Relaxed structures: amorphous SiO2/HfO2 with an oxide layer of 50% Eu and 50% Gd

Each slab has the added oxide between SiO2 below and HfO2 above. Learned potentials melted, quenched and relaxed it. DFT then relaxed only its middle, for up to 12 steps.

A slab (Eu4Gd4Hf24O108Si24), relaxed in r2SCAN:
164
Lattice="10.5 0 0 0 10.5 0 0 0 29" pbc="T T F"
O 7.549 8.555 5.026
O 9.002 6.321 5.207
O 10.416 8.448 5.162
O 5.518 10.246 5.37
O 6.22 2.295 5.557
Si 8.935 7.883 5.567
O 3.552 1.296 5.667
O 8.865 1.651 5.75
O 2.024 6.709 5.819
O 2.268 9.375 5.779
O 0.997 1.225 5.896
Si 5.123 1.172 6.047
O 8.237 4.099 6.017
O 0.493 4.634 5.965
Si 1.264 8.144 6.066
Si 6.49 9.203 6.104
Si 9.44 5.14 6.235
Si 2.34 0.419 6.301
Si 7.66 2.62 6.269
Si 10.136 1.412 6.72
Si 1.809 5.321 6.686
O 3.163 4.462 6.988
O 5.609 8.139 6.96
O 8.773 8.165 7.175
O 7.305 10.165 7.153
O 9.89 0.076 7.599
O 0.75 8.021 7.615
O 5.156 1.197 7.685
O 10.246 2.674 7.749
O 9.471 5.821 7.713
O 2.434 0.303 7.911
O 7.465 2.416 7.873
Si 8.641 9.618 7.877
O 1.423 5.681 8.239
O 5.323 3.706 8.385
Si 4.047 4.688 8.38
O 4.529 6.225 8.391
Si 0.167 6.698 8.411
Si 5.025 7.752 8.436
Si 6.013 2.256 8.582
O 3.753 8.69 8.852
Si 1.842 0.242 9.368
Si 10.313 2.602 9.396
O 6.281 7.665 9.474
O 8.357 9.335 9.456
O 3.214 4.233 9.682
O 0.7 1.303 9.76
O 1.294 9.326 9.763
O 10.453 7.164 9.944
O 6.266 1.91 10.115
O 0.595 3.828 10.094
O 8.938 2.297 10.199
O 3.022 0.613 10.445
Si 7.311 8.499 10.441
Si 2.058 4.087 10.779
Si 0.544 8.425 10.848
Eu 4.186 9.194 11.044
Si 7.537 2.29 11.056
O 6.291 9.443 11.226
O 8.056 7.427 11.429
O 2.509 2.862 11.742
O 7.35 3.767 11.712
O 2.008 5.362 11.72
O 10.012 9.218 11.744
O 1.884 7.926 11.751
Si 2.746 1.293 11.974
O 7.596 1.242 12.256
O 4.125 0.745 12.583
Eu 9.867 0.786 12.608
Si 1.535 6.575 12.654
O 1.561 0.633 12.782
O 10.416 6.615 12.753
Si 8.83 7.022 12.794
Si 8.027 3.982 13.192
O 9.378 3.11 13.385
O 8.172 5.612 13.412
Eu 5.779 1.475 13.886
O 2.369 6.603 14.004
O 8.55 7.988 14.059
O 5.976 9.821 14.244
O 7.028 3.464 14.368
O 9.295 0.381 14.642
Hf 7.712 9.635 15.057
Eu 8.756 2.482 15.648
O 4.567 1.343 15.748
Gd 8.396 6.358 15.833
Gd 3.422 10.02 15.82
Hf 2.77 6.576 15.942
O 4.284 7.972 15.868
O 7.167 0.912 15.999
O 9.501 4.549 16.18
O 1.818 4.892 16.404
O 1.466 7.906 16.452
O 7.569 8.419 16.544
Hf 5.764 1.331 17.406
O 6.868 5.959 17.437
O 6.914 3.099 17.535
O 9.856 2.423 17.645
O 2.147 10.449 17.605
Hf 0.375 4.504 17.689
O 9.564 6.572 17.742
Gd 5.697 7.944 17.678
O 4.711 10.011 17.741
O 4.157 6.077 17.789
O 4.465 2.865 17.98
O 9.998 9.759 18.073
Hf 0.503 7.957 18.249
Hf 5.637 4.553 18.27
Hf 0.642 1.058 18.474
O 1.577 3.013 18.54
O 7.243 0.587 18.766
O 1.414 6.025 18.763
Gd 8.26 2.733 19.326
O 7.298 8.045 19.346
Hf 8.338 6.266 19.413
O 2.087 8.324 19.426
Hf 3.356 9.939 19.366
Hf 3.24 2.652 19.533
Hf 3.161 6.496 19.524
Hf 8.479 9.708 19.458
O 9.656 4.6 19.643
O 6.958 4.732 19.729
O 4.512 8.07 19.835
O 2.031 0.939 19.915
O 4.554 1.072 19.924
O 4.174 4.581 19.913
O 9.716 0.985 19.967
O 9.757 7.937 19.972
O 3.303 2.805 21.577
O 8.555 2.809 21.567
O 3.304 6.302 21.576
O 8.556 6.301 21.567
O 3.308 9.802 21.575
O 8.559 9.801 21.567
O 0.583 2.797 21.769
O 5.83 2.801 21.772
O 0.583 6.297 21.771
O 5.832 6.3 21.773
O 0.585 9.798 21.766
O 5.833 9.8 21.768
Hf 4.72 1.049 22.061
Hf 9.973 1.046 22.051
Hf 9.969 4.547 22.054
Hf 4.718 4.551 22.062
Hf 9.973 8.046 22.052
Hf 4.721 8.05 22.06
Hf 2.054 2.796 23.161
Hf 7.308 2.8 23.154
Hf 2.055 6.296 23.161
Hf 7.309 6.298 23.156
Hf 2.055 9.796 23.158
Hf 7.309 9.799 23.152
O 3.351 1.05 23.532
O 8.603 1.052 23.521
O 3.348 4.551 23.535
O 8.601 4.552 23.528
O 3.35 8.049 23.532
O 8.603 8.049 23.523
O 0.908 1.045 23.582
O 6.163 1.049 23.582
O 0.907 4.545 23.584
O 6.161 4.55 23.585
O 0.908 8.048 23.582
O 6.162 8.051 23.583

A slab (Eu4Gd4Hf24O108Si24), relaxed in r2SCAN:
164
Lattice="10.5 0 0 0 10.5 0 0 0 29" pbc="T T F"
O 5.884 4.93 5.087
O 6.747 2.186 5.173
O 7.482 9.965 5.239
O 4.007 6.961 5.372
O 6.456 7.503 5.385
O 4.28 2.982 5.536
O 2.08 8.963 5.58
O 2.395 1.121 5.655
Si 5.82 3.424 5.743
O 1.711 3.65 5.739
O 1.597 6.34 5.709
Si 5.43 6.338 5.815
Si 7.099 0.85 6.04
Si 2.645 7.499 6.061
O 8.898 7.745 6.098
Si 7.484 8.54 6.051
Si 2.865 2.581 6.176
O 9.919 5.189 6.159
Si 1.023 4.974 6.351
Si 1.762 10.338 6.41
O 0.201 0.15 6.74
O 5.765 0.5 6.939
Si 9.241 6.435 6.988
O 8.332 1.097 7.06
O 6.34 3.605 7.284
O 5.428 6.012 7.43
O 7.07 8.876 7.599
O 7.943 5.783 7.679
O 2.886 7.628 7.666
O 3.097 2.569 7.776
Si 9.657 0.679 7.87
O 2.472 10.2 7.854
O 1.308 4.886 7.952
Si 6.574 5.019 8.067
O 10.321 6.966 8.109
Si 6.027 9.979 8.19
Si 3.154 8.936 8.588
O 10.076 2.051 8.664
O 4.735 9.194 8.718
Si 0.469 5.713 9.079
O 9.25 10.299 9.184
O 6.732 0.354 9.421
Si 2.97 2.529 9.415
O 6.435 4.844 9.644
O 9.978 4.532 9.744
O 3.999 3.751 9.793
Si 10.329 2.934 9.92
O 3.585 1.219 10.089
O 1.461 2.828 10.11
O 2.547 8.839 10.077
Si 8.207 0.542 10.225
O 1.317 6.272 10.321
Si 5.419 3.951 10.539
O 9.037 2.108 10.753
O 6.192 2.637 11.079
O 7.903 10.393 11.629
Si 2.195 9.019 11.654
Gd 4.868 0.905 11.781
O 5.018 4.762 11.881
Si 1.612 6.174 11.929
O 0.702 9.41 12.052
O 2.401 4.829 12.325
O 2.508 7.494 12.328
O 3.327 9.85 12.505
O 0.241 6.273 12.732
Gd 7.901 2.792 12.755
Si 3.807 4.174 12.81
O 3.642 2.548 12.915
Eu 9.27 9.506 13.182
O 8.778 4.674 13.371
O 6.331 1.436 13.644
O 9.344 1.356 13.571
Si 9.661 5.899 13.904
O 8.833 7.294 14.144
O 4.261 4.74 14.224
O 7.127 9.548 14.484
Eu 3.384 8.54 14.556
Si 6.215 0.342 14.842
O 4.608 10.462 14.927
Eu 2.99 1.558 15.005
O 0.007 5.601 15.314
O 9.852 9.997 15.349
O 2.747 6.521 15.373
Hf 9.522 1.532 15.486
O 5.173 7.482 15.487
O 8.311 3.12 15.634
O 0.864 2.296 15.826
Hf 4.68 5.616 15.836
Gd 7.41 7.78 15.828
O 1.986 9.775 15.82
O 4.582 2.725 15.88
O 6.839 5.412 16.049
O 6.665 0.846 16.345
Hf 1.455 5.834 16.624
Si 7.707 4.177 16.677
Hf 0.366 9.498 16.984
O 9.208 8.135 17.235
O 3.437 5.099 17.335
Hf 5.269 1.867 17.434
O 9.773 0.917 17.453
O 3.058 1.76 17.607
O 6.599 3.437 17.647
O 1.367 7.607 17.59
O 8.8 4.62 17.819
Hf 1.055 2.264 17.858
O 1.251 4.309 18.112
O 6.772 7.644 18.153
O 1.299 0.309 18.555
O 4.84 0.058 18.691
Hf 8.588 7.681 19.074
Hf 3.245 4.404 19.219
O 4.807 2.929 19.269
Hf 3.095 0.679 19.419
O 10.225 8.984 19.396
O 10.33 2.611 19.451
O 4.905 5.56 19.513
O 10.185 6.353 19.548
Gd 5.482 8.523 19.549
Hf 6.338 4.212 19.582
Hf 1.27 7.676 19.612
Eu 9.443 0.602 19.663
Hf 9.546 4.406 19.654
O 2.427 2.524 20.042
O 7.644 9.326 20.038
O 7.838 2.816 20.097
O 7.772 5.751 20.056
O 2.353 6.024 20.084
O 2.693 9.236 20.067
O 0.985 0.735 21.69
O 6.237 0.732 21.692
O 0.982 4.222 21.701
O 6.232 4.221 21.695
O 0.984 7.721 21.69
O 6.235 7.722 21.688
O 3.51 0.725 21.881
O 8.76 0.728 21.889
O 3.506 4.221 21.895
O 8.758 4.225 21.898
O 3.506 7.719 21.879
O 8.757 7.726 21.886
Hf 2.39 2.472 22.18
Hf 7.642 2.476 22.182
Hf 2.39 5.969 22.18
Hf 7.642 5.974 22.177
Hf 2.394 9.473 22.168
Hf 7.645 9.476 22.176
Hf 4.976 0.722 23.272
Hf 10.229 0.726 23.275
Hf 4.977 4.22 23.277
Hf 10.226 4.224 23.284
Hf 4.975 7.719 23.267
Hf 10.226 7.725 23.273
O 6.266 5.973 23.644
O 1.018 9.476 23.635
O 6.266 9.473 23.639
O 1.018 2.472 23.654
O 3.826 2.468 23.706
O 6.266 2.474 23.652
O 9.078 2.474 23.711
O 1.016 5.977 23.651
O 3.828 5.975 23.703
O 9.076 5.98 23.705
O 3.827 9.47 23.693
O 9.079 9.475 23.704

A slab (Eu4Gd4Hf24O108Si24), relaxed in r2SCAN:
164
Lattice="10.5 0 0 0 10.5 0 0 0 29" pbc="T T F"
O 0.84 8.941 5.09
O 9.098 7.178 5.332
O 5.346 7.885 5.409
O 3.725 9.862 5.353
O 6.382 10.398 5.544
O 8.989 4.465 5.594
O 1.665 0.791 5.657
O 8.192 1.866 5.749
O 2.261 3.598 5.821
O 4.191 5.452 5.785
O 6.791 5.821 5.81
Si 2.143 9.735 5.794
Si 9.937 8.491 5.869
Si 5.168 9.394 5.977
O 8.937 9.77 5.958
Si 8.383 5.905 6.079
Si 5.375 6.476 6.207
Si 7.77 0.373 6.258
Si 1.586 2.216 6.419
Si 9.028 3.075 6.446
O 0.037 2.566 6.625
Si 2.922 4.879 6.613
O 1.899 6.135 6.852
O 2.336 8.826 7.155
O 10.449 7.977 7.323
Si 1.474 7.513 7.632
O 5.347 9.317 7.605
O 8.534 5.994 7.704
O 2.355 1.893 7.805
O 5.153 6.781 7.804
O 7.542 0.557 7.853
O 8.458 3.424 7.944
O 3.437 4.273 8.044
Si 5.214 8.133 8.72
Si 8.52 4.809 8.814
Si 2.932 2.97 8.859
O 1.546 7.27 9.187
O 6.66 8.663 9.413
Si 7.17 10.279 9.373
O 4.148 2.268 9.556
O 9.967 4.736 9.588
O 4.043 7.984 9.759
O 7.305 4.996 9.898
O 5.939 0.591 10.021
O 1.878 3.497 9.973
Si 4.56 1.123 10.628
Si 0.615 4.329 10.638
O 3.455 10.378 10.62
O 8.313 10.403 10.568
Si 1.051 7.271 10.697
O 10.131 7.781 11.1
Si 3.585 8.844 11.054
O 1.314 5.721 11.228
Si 7.129 5.081 11.534
O 2.219 8.091 11.551
O 0.368 3.384 11.89
O 4.479 1.822 12.03
O 8.606 5.16 12.14
O 6.509 6.576 12.055
Si 8.443 0.167 12.212
O 6.287 3.847 12.171
O 4.694 8.611 12.186
O 7.811 1.653 12.517
Eu 2.681 2.987 12.541
O 10.017 0.281 12.66
Gd 8.809 7.322 12.769
Si 5.315 7.353 12.996
O 7.876 9.431 13.129
Si 6.81 2.698 13.295
O 4.277 6.174 13.34
O 1.763 1.37 13.463
Gd 2.043 6.694 13.667
Si 0.697 0.24 13.779
Eu 9.851 4.031 13.788
O 10.371 6.225 13.846
O 1.353 9.234 13.964
O 2.051 4.471 14.067
O 5.795 1.917 14.239
O 7.636 3.647 14.373
O 5.821 7.933 14.416
O 7.921 6.775 14.946
Eu 5.987 5.477 15.303
O 0.237 0.503 15.361
Hf 7.478 8.828 15.415
O 1.484 7.136 15.788
O 9.473 8.722 15.819
O 7.771 0.364 15.874
O 10.242 4.127 15.978
Hf 1.243 9.071 16.012
Gd 9.786 6.486 16.13
Hf 6.263 1.833 16.199
O 5.249 3.615 16.198
Gd 2.148 4.542 16.286
O 3.945 5.814 16.323
O 4.875 0.497 16.443
O 3.075 9.197 16.857
Hf 9.454 0.635 17.034
O 6.782 8.474 17.219
O 8.236 2.322 17.547
Si 3.979 10.364 17.629
O 0.396 9.634 17.726
O 0.777 5.463 17.824
O 8.667 5.568 17.768
O 6.139 5.67 17.763
Eu 4.61 7.419 17.81
O 0.297 2.061 17.879
Hf 9.793 3.907 18.067
Hf 4.787 4.15 18.149
O 5.685 2.302 18.176
O 2.851 3.513 18.239
O 3.013 0.84 18.446
O 4.885 9.497 18.652
O 8.622 10.298 18.702
O 3.637 5.88 19.056
Hf 1.72 1.99 19.311
Hf 6.902 9.193 19.256
Hf 7.494 5.875 19.359
O 8.57 7.783 19.444
Hf 7.185 2.349 19.451
Hf 1.78 5.683 19.509
Hf 10.172 9.106 19.49
O 8.509 3.948 19.641
O 6.059 7.387 19.85
O 0.776 3.887 19.883
O 5.978 4.055 19.896
O 0.82 7.443 19.887
O 0.59 0.42 20.012
O 6.446 0.525 20.001
O 2.047 2.2 21.572
O 7.295 2.211 21.564
O 2.049 5.706 21.57
O 7.299 5.697 21.563
O 2.045 9.202 21.571
O 7.293 9.199 21.563
O 4.769 2.204 21.758
O 10.021 2.204 21.758
O 4.772 5.703 21.756
O 10.024 5.705 21.763
O 4.768 9.204 21.759
O 10.019 9.204 21.757
Hf 5.885 0.454 22.046
Hf 5.892 3.953 22.049
Hf 5.888 7.454 22.046
Hf 0.638 0.454 22.054
Hf 0.641 3.954 22.054
Hf 0.64 7.455 22.056
Hf 8.553 2.203 23.147
Hf 8.553 5.701 23.149
Hf 8.552 9.202 23.147
Hf 3.307 2.202 23.154
Hf 3.309 5.702 23.152
Hf 3.303 9.202 23.154
O 2.012 0.452 23.526
O 7.262 0.455 23.512
O 2.018 3.955 23.524
O 7.265 3.955 23.524
O 2.015 7.455 23.527
O 7.263 7.451 23.515
O 4.455 0.453 23.578
O 9.702 0.453 23.576
O 4.459 3.953 23.576
O 9.706 3.951 23.578
O 4.457 7.452 23.575
O 9.704 7.455 23.579

A slab (Eu4Gd4Hf24O108Si24), relaxed in r2SCAN:
164
Lattice="10.5 0 0 0 10.5 0 0 0 29" pbc="T T F"
O 9.739 0.756 5.105
O 1.187 9.284 5.234
O 9.006 8.667 5.432
O 8.738 3.546 5.531
O 8.251 6.157 5.516
Si 10.173 9.781 5.691
O 3.973 8.956 5.834
O 6.047 0.08 5.949
O 2.245 6.961 5.891
Si 9.345 2.083 6.015
O 5.645 2.652 6.041
O 3.972 4.904 6.04
O 6.487 8.022 6.103
Si 2.411 8.58 6.106
Si 8.047 7.609 6.229
Si 8.325 4.835 6.453
Si 5.438 9.182 6.509
O 3.032 2.526 6.559
O 0.265 2.458 6.681
Si 4.377 3.445 6.673
Si 6.451 1.424 6.753
Si 2.793 5.747 6.82
O 8.058 1.578 6.875
Si 1.647 2.975 7.314
O 1.712 4.614 7.291
O 6.914 4.845 7.3
O 10.213 9.863 7.312
O 9.506 5.06 7.566
O 2.159 9.079 7.642
O 8.411 7.379 7.838
O 3.34 6.514 8.132
O 4.755 3.789 8.233
O 0.404 7.352 8.235
O 5.422 9.258 8.152
O 5.941 1.275 8.286
Si 0.667 8.96 8.256
Si 9.608 6.411 8.464
O 1.731 2.239 8.743
Si 6.05 4.673 8.681
Si 5.913 10.44 9.134
O 5.598 6.12 9.22
Si 4.068 6.514 9.563
O 7.455 10.274 9.58
O 0.98 9.454 9.765
O 6.676 3.946 10.027
O 9.485 5.938 9.996
Si 1.007 2.243 10.181
O 4.106 7.923 10.336
O 10.334 1.09 10.456
O 0.122 3.57 10.547
O 3.292 5.462 10.522
O 5 10.376 10.473
O 9.264 8.917 10.759
Si 0.021 9.965 10.945
Si 7.795 9.566 10.99
Si 10.159 5.059 11.187
Si 5.022 8.909 11.21
O 2.159 1.991 11.258
O 6.608 8.486 11.284
O 4.665 3.03 11.499
Si 6.117 3.82 11.61
O 0.971 5.854 11.692
Si 2.546 5.553 11.97
O 8.03 0.103 12.193
Si 3.271 2.69 12.237
Eu 9.094 2.244 12.26
O 9.151 4.635 12.351
O 6.977 2.713 12.482
O 6.133 5.146 12.49
O 0.344 10.066 12.492
O 2.628 4.111 12.703
O 4.471 9.063 12.702
O 3.207 6.715 12.824
O 3.457 1.598 13.401
Si 3.649 8.019 13.666
O 10.314 2.152 14.013
Gd 7.686 5.405 14.147
Gd 8.84 9.395 14.097
Gd 1.594 0.415 14.177
Eu 5.682 1.558 14.18
O 2.347 8.778 14.215
O 7.858 7.511 14.595
O 7.433 0.274 14.864
O 4.504 7.633 14.963
O 10.477 9.92 15.389
O 6.832 2.707 15.688
O 4.249 2.941 15.724
O 9.276 4.643 15.704
Hf 10.277 2.921 15.888
O 1.498 1.849 16.104
O 6.45 5.55 16.094
O 5.2 0.417 16.151
Gd 6.298 7.791 16.334
Eu 2.641 8.008 16.415
O 1.914 5.945 16.549
O 2.495 10.263 16.582
O 9.258 1.491 16.739
Hf 7.194 0.908 16.811
Hf 5.655 3.892 16.849
Hf 3.597 1.442 16.887
Hf 0.535 0.106 17.18
O 7.587 9.46 17.212
Eu 8.846 5.426 17.811
O 4.477 8.114 17.755
O 0.768 8.71 17.815
O 0.509 3.664 17.878
O 5.249 2.124 18.108
O 7.417 3.736 18.063
O 3.989 4.452 18.175
Hf 1.95 5.179 18.259
O 7.577 7.198 18.338
O 2.703 1.775 18.742
O 0.107 0.831 19.002
O 7.506 0.759 18.971
O 0.158 6.143 18.956
Hf 7.657 9.003 19.189
O 2.6 6.761 19.354
Hf 0.694 2.529 19.593
Hf 4.092 3.006 19.585
Hf 0.724 7.918 19.622
Hf 7.579 2.596 19.676
Hf 4.038 8.136 19.66
O 9.372 3.449 20.076
O 2.276 3.871 20.145
O 9.448 8.884 20.084
O 5.857 9.016 20.113
O 2.427 9.163 20.134
O 5.922 3.606 20.237
O 0.626 2.52 21.778
O 4.151 2.521 21.781
O 7.639 2.518 21.784
O 0.641 7.771 21.776
O 4.16 7.773 21.774
O 7.65 7.77 21.779
O 0.643 5.046 21.976
O 4.148 5.048 21.977
O 7.644 5.049 21.982
O 0.641 10.299 21.969
O 4.146 10.3 21.967
O 7.644 10.3 21.976
Hf 2.393 3.94 22.261
Hf 5.896 3.935 22.27
Hf 9.39 3.934 22.267
Hf 2.395 9.189 22.254
Hf 5.897 9.185 22.257
Hf 9.392 9.185 22.26
Hf 0.638 1.272 23.361
Hf 4.143 1.271 23.362
Hf 7.641 1.272 23.369
Hf 0.647 6.524 23.362
Hf 4.151 6.526 23.361
Hf 7.649 6.525 23.368
O 2.385 2.57 23.728
O 5.89 2.568 23.746
O 9.384 2.569 23.745
O 2.401 7.823 23.725
O 5.901 7.822 23.737
O 9.397 7.821 23.739
O 2.391 0.131 23.779
O 5.888 0.125 23.785
O 9.393 0.126 23.787
O 2.397 5.384 23.785
O 5.896 5.38 23.793
O 9.399 5.378 23.791

A slab (Eu4Gd4Hf24O108Si24), relaxed in r2SCAN:
164
Lattice="10.5 0 0 0 10.5 0 0 0 29" pbc="T T F"
O 8.508 2.124 5.184
O 2.84 7.321 5.234
O 8 7.351 5.195
O 0.157 7.94 5.152
O 0.565 1.267 5.339
O 2.162 9.77 5.349
O 5.884 2.443 5.424
O 5.411 6.386 5.399
O 3.276 1.653 5.555
O 7.429 4.682 5.553
O 9.048 9.944 5.55
Si 1.643 8.293 5.732
Si 9.534 1 5.817
Si 9.2 8.319 5.801
Si 7.337 3.072 5.858
Si 6.974 6.236 5.871
Si 1.981 0.748 5.964
Si 3.934 6.487 6.094
O 3.195 5.057 6.319
Si 4.66 1.943 6.374
O 4.979 0.571 7.189
O 1.437 8.235 7.329
O 9.583 1.3 7.421
O 9.196 7.953 7.404
O 7.467 2.858 7.466
O 4.41 3.12 7.463
O 7.012 6.582 7.472
O 4.149 7.168 7.535
O 1.915 0.639 7.61
Si 3.121 4.091 7.607
O 1.792 3.168 7.739
O 7.395 0.229 8.036
Si 8.22 1.629 8.224
Si 5.835 0.018 8.442
Si 8.152 7.243 8.432
O 5.5 8.98 8.639
Si 1.863 1.843 8.701
Si 1.472 8.235 8.899
O 8.881 5.917 9.045
Si 4.478 7.795 8.954
O 2.972 4.846 9.085
O 1.113 6.696 9.176
O 3.307 1.908 9.431
O 3.053 8.384 9.484
O 7.813 8.195 9.664
O 8.387 2.051 9.775
O 5.602 0.706 9.896
O 0.712 9.183 9.896
O 0.876 1.7 9.973
Si 1.781 5.533 10.032
O 5.127 6.819 10.073
O 0.386 4.733 10.404
Si 9.437 5.504 10.498
Si 4.196 1.299 10.623
O 8.423 4.411 11.133
Si 8.509 2.791 11.255
Si 8.235 8.095 11.251
O 3.558 0.08 11.396
O 2.479 5.929 11.408
O 9.377 6.902 11.399
Si 0.802 1.686 11.623
O 4.867 2.366 11.611
Gd 2.087 9.009 11.61
Si 5.4 6.962 11.678
O 8.404 9.564 11.813
O 9.92 2.429 11.944
O 6.878 7.537 11.983
Gd 6.657 0.337 12.073
Eu 3.623 4.066 12.218
O 4.369 8.164 12.161
O 7.441 2.224 12.28
O 0.882 0.236 12.361
O 1.932 2.505 12.487
O 5.238 5.637 12.546
Si 4.385 8.862 13.666
O 5.514 10.048 13.813
O 2.856 9.348 13.866
Eu 2.029 0.898 14.296
O 3.834 3.971 14.36
O 5.013 7.75 14.639
Eu 5.595 5.432 14.845
O 8.605 9.622 15.183
O 7.248 4.068 15.291
Gd 9.204 4.348 15.703
Gd 2.271 4.428 15.745
Eu 6.532 8.981 15.665
O 0.521 2.789 15.8
O 3.54 1.105 15.905
O 0.516 5.862 15.884
O 0.583 0.063 16.032
O 7.384 6.907 15.972
O 3.782 6.011 16.08
Si 9.701 9.743 16.293
O 9.804 8.438 17.339
O 5.989 0.126 17.46
O 9.083 0.309 17.479
Hf 0.391 1.73 17.5
O 9.075 2.852 17.62
Hf 4.147 1.448 17.662
O 2.313 2.576 17.733
O 5.788 2.665 17.709
O 5.69 5.397 17.693
O 9.127 5.594 17.695
Hf 0.525 6.572 17.735
O 2.206 7.88 17.72
O 5.618 7.989 17.703
O 2.184 5.315 17.808
Hf 3.92 6.557 17.919
Hf 7.293 6.554 17.89
Hf 7.443 1.481 18.09
O 3.834 10.356 18.884
O 0.677 10.468 18.902
Hf 5.702 9.328 19.146
Hf 5.672 4.046 19.232
Hf 2.194 9.154 19.223
Hf 9.35 9.382 19.209
Hf 2.211 3.949 19.273
Hf 9.212 4.163 19.257
O 0.432 5.198 19.395
O 7.632 7.972 19.413
O 0.401 2.66 19.526
O 3.953 5.144 19.474
O 7.424 5.141 19.495
O 7.537 10.48 19.46
O 4.006 2.611 19.657
O 7.478 2.641 19.697
O 0.388 7.966 19.663
O 3.997 7.954 19.693
O 2.224 3.781 21.299
O 5.721 3.788 21.297
O 9.223 3.782 21.294
O 2.225 9.03 21.298
O 5.722 9.037 21.295
O 9.219 9.033 21.295
O 2.222 1.252 21.491
O 5.721 1.26 21.489
O 9.223 1.255 21.491
O 2.222 6.502 21.492
O 5.722 6.51 21.495
O 9.222 6.505 21.486
Hf 0.473 2.369 21.78
Hf 3.971 2.373 21.78
Hf 7.472 2.374 21.778
Hf 0.472 7.619 21.777
Hf 3.97 7.622 21.782
Hf 7.473 7.624 21.778
Hf 2.221 5.033 22.884
Hf 5.721 5.036 22.883
Hf 9.221 5.035 22.878
Hf 2.221 10.283 22.882
Hf 5.721 10.287 22.879
Hf 9.22 10.284 22.88
O 0.47 8.989 23.249
O 0.471 0.931 23.31
O 3.971 0.932 23.306
O 7.471 0.934 23.304
O 0.472 3.739 23.252
O 3.973 3.741 23.255
O 7.472 3.741 23.252
O 0.469 6.182 23.307
O 3.969 6.182 23.31
O 7.475 6.184 23.305
O 3.973 8.991 23.256
O 7.472 8.992 23.253

A slab (Eu4Gd4Hf24O108Si24), relaxed in r2SCAN:
164
Lattice="10.5 0 0 0 10.5 0 0 0 30" pbc="T T F"
O 2.934 7.616 5.413
O 2.021 5.082 5.566
O 2.283 10.496 5.781
O 10.009 3.853 5.932
O 4.697 5.555 5.971
Si 3.159 6.142 6.096
O 1.854 2.555 6.186
O 7.084 4.106 6.187
Si 2.674 8.983 6.295
Si 1.091 3.98 6.364
O 6.705 0.15 6.545
O 9.384 10.019 6.741
Si 2.622 1.268 6.765
O 4.266 1.364 6.752
Si 8.585 3.684 6.778
Si 6.032 5.204 6.861
O 4.204 9.258 6.872
O 8.49 2.088 7.122
O 6.965 6.523 7.114
O 1.292 8.655 7.126
Si 5.177 0.056 7.151
Si 8.154 0.487 7.272
O 9.471 7.399 7.345
Si 10.236 8.835 7.537
O 2.877 6.383 7.684
O 1.141 4.42 7.931
O 8.774 4.814 7.958
Si 8.352 6.4 7.977
O 2.164 1.002 8.324
O 5.543 4.683 8.334
Si 2.068 5.465 8.747
O 5.476 10.496 8.714
O 8.065 0.122 8.851
O 5.183 2.471 8.989
O 10.206 9.215 9.118
O 3.18 4.398 9.346
Si 4.72 3.934 9.452
O 8.247 6.655 9.573
Si 5.311 1.133 9.837
Si 2.376 0.589 9.883
O 1.398 6.147 10.034
Si 8.855 9.812 9.98
O 2.436 9.489 10.234
O 3.797 1.071 10.508
O 7.567 8.99 10.577
O 1.209 1.394 10.657
O 5.192 4.095 10.984
O 4.787 8.34 11.037
O 6.302 1.08 11.062
O 9.454 0.222 11.217
Si 8.461 6.641 11.179
Si 3.272 8.848 11.517
Si 1.824 6.075 11.614
Si 6.365 8.451 11.559
O 9.627 7.596 11.728
Si 0.044 1.326 11.772
O 8.657 5.099 11.759
O 7 6.968 11.916
O 3.092 5.203 11.977
O 2.201 7.633 12.006
O 10.114 2.879 12.082
Si 4.364 4.283 12.383
O 0.663 5.352 12.498
Si 9.841 4.4 12.633
O 3.372 9.877 12.735
Eu 5.105 0.837 12.843
O 3.843 2.826 12.94
O 6.313 9.336 12.886
O 0.598 0.691 13.152
Eu 0.19 8.845 13.223
O 5.273 5.075 13.4
O 9.323 4.428 14.163
Gd 2.151 2.106 14.297
Gd 7.138 5.396 14.292
O 6.24 0.883 14.717
O 9.152 8.507 14.762
O 1.569 8.166 14.882
Gd 7.085 9.222 14.944
O 6.333 7.178 15.434
O 2.399 0.351 15.56
O 6.164 3.752 15.583
O 3.342 3.998 15.563
O 0.736 2.73 15.743
Si 2.081 9.289 15.96
O 8.534 2.539 16.136
Hf 9.798 4.062 16.31
O 0.601 5.695 16.298
Eu 2.728 6.161 16.292
Hf 6.797 1.786 16.41
Si 4.734 3.824 16.363
O 8.28 5.586 16.538
Eu 9.962 7.569 16.723
O 3.29 8.478 16.7
O 7.205 10.287 16.869
O 0.834 9.454 17
O 4.844 2.396 17.183
O 4.824 5.198 17.3
Hf 6.556 6.568 17.328
Gd 1.032 1.32 17.42
O 7.949 7.984 18.038
O 10.15 3.273 18.281
O 5.069 7.476 18.408
O 7.242 1.705 18.492
O 2.33 2.842 18.512
O 2.566 6.579 18.512
O 3.426 0.108 18.57
O 9.774 0.353 18.61
Hf 3.456 8.635 18.796
Hf 7.72 10.088 18.791
O 10.195 6.729 18.992
Hf 4.098 1.939 19.149
O 6.835 5.839 19.223
Hf 8.785 2.432 19.512
O 5.066 3.741 19.696
Hf 4.665 5.741 19.669
Hf 8.433 6.918 19.815
O 1.391 8.717 19.775
O 6.121 9.659 19.783
Hf 1.415 6.612 20.22
Hf 1.349 3.339 20.281
Hf 0.069 10.075 20.317
O 8.949 8.793 20.387
O 2.805 4.977 20.497
O 8.241 0.71 20.621
O 2.68 1.776 20.637
O 3.581 7.655 20.632
O 10.495 1.785 20.673
O 8.065 3.828 20.734
O 0.16 4.975 20.817
O 5.195 1.486 20.858
Hf 6.146 3.402 21.567
O 5.254 5.457 21.604
Hf 6.228 10.386 21.666
O 7.838 6.703 21.805
O 5.709 8.224 22.178
O 2.182 10.032 22.177
O 1.817 3.388 22.302
O 2.036 6.648 22.317
O 10.193 10.007 22.301
Hf 3.394 1.396 22.439
O 7.08 1.931 22.548
Hf 8.999 1.253 22.591
O 4.442 3.214 22.592
Hf 3.336 5.009 22.616
Hf 9.032 5.076 22.557
O 10.079 6.866 22.555
Hf 3.625 8.432 22.626
O 9.688 3.172 22.796
O 4.62 10.356 22.864
Hf 8.695 8.375 22.962
O 7.692 10.169 22.96
O 7.123 4.588 23.336
Hf 6.25 6.452 23.415
O 4.254 6.599 23.677
Hf 1 10.105 23.89
Hf 0.825 3.22 23.996
Hf 0.939 6.758 24.016
O 2.213 1.437 24.102
O 10.209 1.255 24.284
O 2.205 4.863 24.325
O 10.229 5.046 24.337
O 2.294 8.484 24.256
O 7.525 7.579 24.367
O 10.266 8.516 24.441
